Relaxed surfaces of Na5Ru19P12 (P-62m)

Miller indices refer to the conventional cell with roughly a = 12.4 Å, c = 4.0 Å. A slab's termination, or an adsorbate's site, needn't be the most stable one. Unless it was free, the lattice is the bulk crystal's, which may come from another functional.

A (10-10) slab (5 Na, 12 P and 19 Ru atoms), relaxed in RPBE with the first 22 atoms held:
36
Lattice="4.0079 0 0 0 12.5035 0 0 0 24.299" pbc="T T F"
Ru 2.004 7.204 6.278
Na 2.004 1.233 6.504
P 2.004 4.969 6.803
P 0 11.307 6.768
Ru 0 3.792 6.937
Ru 0 8.916 6.927
Ru 2.004 10.773 7.772
P 2.004 8.491 8.131
Na 0 6.307 8.476
Ru 0 0.025 8.835
P 0 2.442 8.903
Ru 2.004 3.896 8.881
Ru 0 9.775 9.536
P 2.004 11.707 9.924
Ru 2.004 1.542 10.181
Ru 2.004 7.794 10.269
P 2.004 5.455 10.526
Ru 0 3.524 10.914
P 0 8.653 11.48
Ru 0 6.248 11.581
Ru 2.004 10.131 11.618
Na 0 0 12.03
P 2.004 2.266 12.374
Ru 2.004 4.564 12.68
Ru 0 2.821 13.593
Na 2.004 7.349 13.611
Ru 0 9.598 13.567
P 0 5.195 13.701
P 2.004 10.985 13.924
Ru 2.004 0.855 14.248
Ru 0 11.606 15.202
P 0 1.335 15.347
P 0 8.339 15.506
Ru 2.004 9.44 15.648
Ru 0 6.139 15.697
Na 2.004 3.65 15.951

A (10-10) slab with H added as an adsorbate (1 H, 10 Na, 24 P and 38 Ru atoms), relaxed in RPBE with the first 46 atoms held:
73
Lattice="8.0159 0 0 0 12.5035 0 0 0 24.299" pbc="T T F"
Na 2.004 3.634 5.854
Na 6.012 3.634 5.854
Ru 0 6.108 6.116
Ru 4.008 6.108 6.116
Ru 2.004 9.41 6.151
Ru 6.012 9.41 6.151
P 0 8.309 6.296
P 4.008 8.309 6.296
P 0 1.315 6.441
P 4.008 1.315 6.441
Ru 0 11.583 6.587
Ru 4.008 11.583 6.587
Ru 2.004 0.831 7.533
Ru 6.012 0.831 7.533
P 2.004 10.963 7.867
P 6.012 10.963 7.867
P 0 5.167 8.116
P 4.008 5.167 8.116
Ru 0 2.797 8.208
Ru 4.008 2.797 8.208
Na 2.004 7.319 8.19
Na 6.012 7.319 8.19
Ru 0 9.58 8.229
Ru 4.008 9.58 8.229
Ru 2.004 4.521 9.157
Ru 6.012 4.521 9.157
P 2.004 2.222 9.407
P 6.012 2.222 9.407
Na 0 0 9.769
Na 4.008 0 9.769
Ru 0 6.248 10.218
Ru 4.008 6.248 10.218
Ru 2.004 10.131 10.181
Ru 6.012 10.131 10.181
P 0 8.653 10.319
P 4.008 8.653 10.319
Ru 0 3.524 10.885
Ru 4.008 3.524 10.885
P 2.004 5.455 11.273
P 6.012 5.455 11.273
Ru 2.004 7.794 11.53
Ru 6.012 7.794 11.53
Ru 2.004 1.542 11.618
Ru 6.012 1.542 11.618
P 2.004 11.707 11.875
P 6.012 11.707 11.875
Ru 4.008 9.778 12.289
Ru 8.014 9.779 12.294
P 4.015 2.432 12.887
P 8.013 2.436 12.889
Ru 2.008 3.887 12.911
Ru 6.014 3.895 12.911
Ru 4.008 0.02 12.96
Ru 8.015 0.015 12.962
Na 4.005 6.303 13.346
Na 8.014 6.294 13.3
P 2.031 8.474 13.707
P 5.984 8.485 13.682
Ru 2.006 10.773 14.031
Ru 6.005 10.771 14.033
Ru 4.024 3.762 14.854
Ru 8.013 3.778 14.858
Ru 4.02 8.945 14.914
Ru 8.012 8.921 14.865
P 2.016 4.89 15.009
P 6.023 4.946 14.996
P 0.001 11.308 15.022
P 4.006 11.326 15.032
Na 2.001 1.235 15.301
Na 6.019 1.231 15.304
Ru 1.94 7.101 15.538
Ru 6.069 7.174 15.524
H 3.606 7.56 16.006

A (10-10) slab with H added as an adsorbate (1 H, 10 Na, 24 P and 38 Ru atoms), relaxed in RPBE with the first 46 atoms held:
73
Lattice="8.0159 0 0 0 12.5035 0 0 0 24.299" pbc="T T F"
Na 2.004 3.634 5.854
Na 6.012 3.634 5.854
Ru 0 6.108 6.116
Ru 4.008 6.108 6.116
Ru 2.004 9.41 6.151
Ru 6.012 9.41 6.151
P 0 8.309 6.296
P 4.008 8.309 6.296
P 0 1.315 6.441
P 4.008 1.315 6.441
Ru 0 11.583 6.587
Ru 4.008 11.583 6.587
Ru 2.004 0.831 7.533
Ru 6.012 0.831 7.533
P 2.004 10.963 7.867
P 6.012 10.963 7.867
P 0 5.167 8.116
P 4.008 5.167 8.116
Ru 0 2.797 8.208
Ru 4.008 2.797 8.208
Na 2.004 7.319 8.19
Na 6.012 7.319 8.19
Ru 0 9.58 8.229
Ru 4.008 9.58 8.229
Ru 2.004 4.521 9.157
Ru 6.012 4.521 9.157
P 2.004 2.222 9.407
P 6.012 2.222 9.407
Na 0 0 9.769
Na 4.008 0 9.769
Ru 0 6.248 10.218
Ru 4.008 6.248 10.218
Ru 2.004 10.131 10.181
Ru 6.012 10.131 10.181
P 0 8.653 10.319
P 4.008 8.653 10.319
Ru 0 3.524 10.885
Ru 4.008 3.524 10.885
P 2.004 5.455 11.273
P 6.012 5.455 11.273
Ru 2.004 7.794 11.53
Ru 6.012 7.794 11.53
Ru 2.004 1.542 11.618
Ru 6.012 1.542 11.618
P 2.004 11.707 11.875
P 6.012 11.707 11.875
Ru 0 9.795 12.281
Ru 4.008 9.776 12.296
P 0 2.435 12.889
P 4.008 2.437 12.891
Ru 2.002 3.89 12.911
Ru 6.014 3.89 12.911
Ru 0 0.025 12.961
Ru 4.008 0.02 12.963
Na 0 6.3 13.33
Na 4.008 6.298 13.322
P 2.012 8.478 13.697
P 6.004 8.478 13.697
Ru 2.003 10.773 14.03
Ru 6.013 10.773 14.03
Ru 0 3.756 14.858
Ru 4.008 3.779 14.857
Ru 4.008 8.924 14.891
Ru 0 8.952 14.87
P 1.999 4.92 14.997
P 6.017 4.92 14.997
P 0 11.331 15.026
P 4.008 11.311 15.023
Na 2.008 1.23 15.302
Na 6.008 1.23 15.302
Ru 1.99 7.128 15.535
Ru 6.026 7.128 15.535
H 0 7.43 15.843

A (10-10) slab with H added as an adsorbate (1 H, 10 Na, 24 P and 38 Ru atoms), relaxed in RPBE with the first 44 atoms held:
73
Lattice="8.0159 0 0 0 12.5035 0 0 0 24.299" pbc="T T F"
Ru 2.004 7.204 6.278
Ru 6.012 7.204 6.278
Na 2.004 1.233 6.504
Na 6.012 1.233 6.504
P 2.004 4.969 6.803
P 6.012 4.969 6.803
P 0 11.307 6.768
P 4.008 11.307 6.768
Ru 0 3.792 6.937
Ru 4.008 3.792 6.937
Ru 0 8.916 6.927
Ru 4.008 8.916 6.927
Ru 2.004 10.773 7.772
Ru 6.012 10.773 7.772
P 2.004 8.491 8.131
P 6.012 8.491 8.131
Na 0 6.307 8.476
Na 4.008 6.307 8.476
Ru 0 0.025 8.835
Ru 4.008 0.025 8.835
P 0 2.442 8.903
P 4.008 2.442 8.903
Ru 2.004 3.896 8.881
Ru 6.012 3.896 8.881
Ru 0 9.775 9.536
Ru 4.008 9.775 9.536
P 2.004 11.707 9.924
P 6.012 11.707 9.924
Ru 2.004 1.542 10.181
Ru 6.012 1.542 10.181
Ru 2.004 7.794 10.269
Ru 6.012 7.794 10.269
P 2.004 5.455 10.526
P 6.012 5.455 10.526
Ru 0 3.524 10.914
Ru 4.008 3.524 10.914
P 0 8.653 11.48
P 4.008 8.653 11.48
Ru 0 6.248 11.581
Ru 4.008 6.248 11.581
Ru 2.004 10.131 11.618
Ru 6.012 10.131 11.618
Na 0 0 12.03
Na 4.008 0 12.03
P 2.004 2.284 12.369
P 6.011 2.253 12.383
Ru 2.004 4.577 12.71
Ru 6.012 4.56 12.674
Na 2.005 7.496 13.361
Ru 4.014 2.806 13.603
Ru 8.009 2.805 13.602
Ru 4.027 9.608 13.571
Ru 7.997 9.607 13.571
P 4.024 5.183 13.724
P 7.999 5.182 13.724
Na 6.012 7.316 13.672
P 2.004 10.95 13.932
P 6.012 10.988 13.915
Ru 2.004 0.851 14.236
Ru 6.012 0.825 14.268
P 4.011 1.308 15.342
P 8.012 1.308 15.342
Ru 0.06 11.577 15.253
Ru 3.947 11.577 15.254
P 4.05 8.33 15.54
P 7.973 8.331 15.542
Ru 0.722 6.238 15.591
Ru 3.287 6.237 15.592
Ru 2.004 9.365 15.623
Ru 6.012 9.477 15.65
Na 6.011 3.934 15.865
Na 2.004 3.4 16.207
H 2.003 5.69 16.803

A (10-10) slab (10 Na, 24 P and 38 Ru atoms), relaxed in RPBE with the first 44 atoms held:
72
Lattice="8.0159 0 0 0 12.5035 0 0 0 24.299" pbc="T T F"
Ru 2.004 7.204 6.278
Ru 6.012 7.204 6.278
Na 2.004 1.233 6.504
Na 6.012 1.233 6.504
P 2.004 4.969 6.803
P 6.012 4.969 6.803
P 0 11.307 6.768
P 4.008 11.307 6.768
Ru 0 3.792 6.937
Ru 4.008 3.792 6.937
Ru 0 8.916 6.927
Ru 4.008 8.916 6.927
Ru 2.004 10.773 7.772
Ru 6.012 10.773 7.772
P 2.004 8.491 8.131
P 6.012 8.491 8.131
Na 0 6.307 8.476
Na 4.008 6.307 8.476
Ru 0 0.025 8.835
Ru 4.008 0.025 8.835
P 0 2.442 8.903
P 4.008 2.442 8.903
Ru 2.004 3.896 8.881
Ru 6.012 3.896 8.881
Ru 0 9.775 9.536
Ru 4.008 9.775 9.536
P 2.004 11.707 9.924
P 6.012 11.707 9.924
Ru 2.004 1.542 10.181
Ru 6.012 1.542 10.181
Ru 2.004 7.794 10.269
Ru 6.012 7.794 10.269
P 2.004 5.455 10.526
P 6.012 5.455 10.526
Ru 0 3.524 10.914
Ru 4.008 3.524 10.914
P 0 8.653 11.48
P 4.008 8.653 11.48
Ru 0 6.248 11.581
Ru 4.008 6.248 11.581
Ru 2.004 10.131 11.618
Ru 6.012 10.131 11.618
Na 0 0 12.03
Na 4.008 0 12.03
P 6.012 2.248 12.386
P 2.004 2.278 12.366
Ru 2.004 4.569 12.708
Ru 6.012 4.558 12.678
Na 2.004 7.506 13.346
Ru 4.016 2.792 13.597
Ru 8.007 2.792 13.597
Ru 4.034 9.589 13.576
Ru 7.99 9.589 13.576
P 4.016 5.17 13.719
P 8.008 5.17 13.719
Na 6.012 7.308 13.689
P 2.004 10.952 13.907
P 6.012 10.977 13.918
Ru 2.004 0.854 14.232
Ru 6.012 0.809 14.271
Ru 0.091 11.57 15.249
Ru 3.917 11.57 15.249
P 4.012 1.301 15.345
P 8.012 1.301 15.345
Ru 0.732 6.241 15.551
Ru 3.275 6.241 15.551
P 4.036 8.35 15.575
P 7.988 8.35 15.575
Ru 2.004 9.387 15.627
Ru 6.012 9.474 15.651
Na 6.012 3.884 15.857
Na 2.004 3.393 16.168

A (10-10) slab (10 Na, 24 P and 38 Ru atoms), relaxed in RPBE with the first 46 atoms held:
72
Lattice="8.0159 0 0 0 12.5035 0 0 0 24.299" pbc="T T F"
Na 2.004 3.634 5.854
Na 6.012 3.634 5.854
Ru 0 6.108 6.116
Ru 4.008 6.108 6.116
Ru 2.004 9.41 6.151
Ru 6.012 9.41 6.151
P 0 8.309 6.296
P 4.008 8.309 6.296
P 0 1.315 6.441
P 4.008 1.315 6.441
Ru 0 11.583 6.587
Ru 4.008 11.583 6.587
Ru 2.004 0.831 7.533
Ru 6.012 0.831 7.533
P 2.004 10.963 7.867
P 6.012 10.963 7.867
P 0 5.167 8.116
P 4.008 5.167 8.116
Ru 0 2.797 8.208
Ru 4.008 2.797 8.208
Na 2.004 7.319 8.19
Na 6.012 7.319 8.19
Ru 0 9.58 8.229
Ru 4.008 9.58 8.229
Ru 2.004 4.521 9.157
Ru 6.012 4.521 9.157
P 2.004 2.222 9.407
P 6.012 2.222 9.407
Na 0 0 9.769
Na 4.008 0 9.769
Ru 0 6.248 10.218
Ru 4.008 6.248 10.218
Ru 2.004 10.131 10.181
Ru 6.012 10.131 10.181
P 0 8.653 10.319
P 4.008 8.653 10.319
Ru 0 3.524 10.885
Ru 4.008 3.524 10.885
P 2.004 5.455 11.273
P 6.012 5.455 11.273
Ru 2.004 7.794 11.53
Ru 6.012 7.794 11.53
Ru 2.004 1.542 11.618
Ru 6.012 1.542 11.618
P 2.004 11.707 11.875
P 6.012 11.707 11.875
Ru 4.007 9.77 12.307
Ru 8.015 9.774 12.304
P 0 2.442 12.897
P 4.008 2.441 12.896
Ru 2.004 3.897 12.92
Ru 6.012 3.896 12.92
Ru 0 0.025 12.964
Ru 4.008 0.024 12.965
Na 4.009 6.309 13.322
Na 8.015 6.313 13.323
P 2.014 8.498 13.666
P 6 8.499 13.667
Ru 2.006 10.779 14.042
Ru 6.012 10.779 14.043
Ru 0.001 3.796 14.861
Ru 4.007 3.796 14.861
Ru 0 8.917 14.884
Ru 4.006 8.921 14.898
P 2.004 4.979 14.993
P 6.011 4.974 14.995
P 0.001 11.309 15.034
P 4.009 11.318 15.04
Na 2.005 1.243 15.3
Na 6.012 1.241 15.302
Ru 2.001 7.217 15.521
Ru 6.014 7.211 15.52
